Relaxed structures: SrSnF6

In SrSnF6, every Sn atom was replaced by Ti or Ge. Each began in the structure of SrSnF6, and the atoms and the lattice relaxed within its symmetry.

SrSnF6 (Fm-3m), relaxed in PBEsol (GPAW):
{"group": "Fm-3m", "cell": {"a": 8.739}, "sites": [["F", "24e", 0, 0, 0.2741], ["Sn", "4b", 0, 0, 0.5], ["Sr", "4a", 0, 0, 0]]}

SrTiF6 (Fm-3m), relaxed in HSE06 (VASP):
{"group": "Fm-3m", "cell": {"a": 8.583}, "sites": [["F", "24e", 0, 0, 0.2822], ["Sr", "4a", 0, 0, 0], ["Ti", "4b", 0, 0, 0.5]]}

SrTiF6 (Fm-3m), held on the lattice of SrSnF6, relaxed in HSE06 (VASP):
{"group": "Fm-3m", "cell": {"a": 8.781}, "sites": [["F", "24e", 0, 0, 0.2855], ["Sr", "4a", 0, 0, 0], ["Ti", "4b", 0, 0, 0.5]]}

SrTiF6 (Fm-3m), held on the lattice of SrSnF6, relaxed in PBEsol (GPAW):
{"group": "Fm-3m", "cell": {"a": 8.739}, "sites": [["F", "24e", 0, 0, 0.2837], ["Sr", "4a", 0, 0, 0], ["Ti", "4b", 0, 0, 0.5]]}

SrTiF6 (Fm-3m), held on the lattice of SrSnF6, relaxed in r2SCAN (VASP):
{"group": "Fm-3m", "cell": {"a": 8.767}, "sites": [["F", "24e", 0, 0, 0.2843], ["Sr", "4a", 0, 0, 0], ["Ti", "4b", 0, 0, 0.5]]}
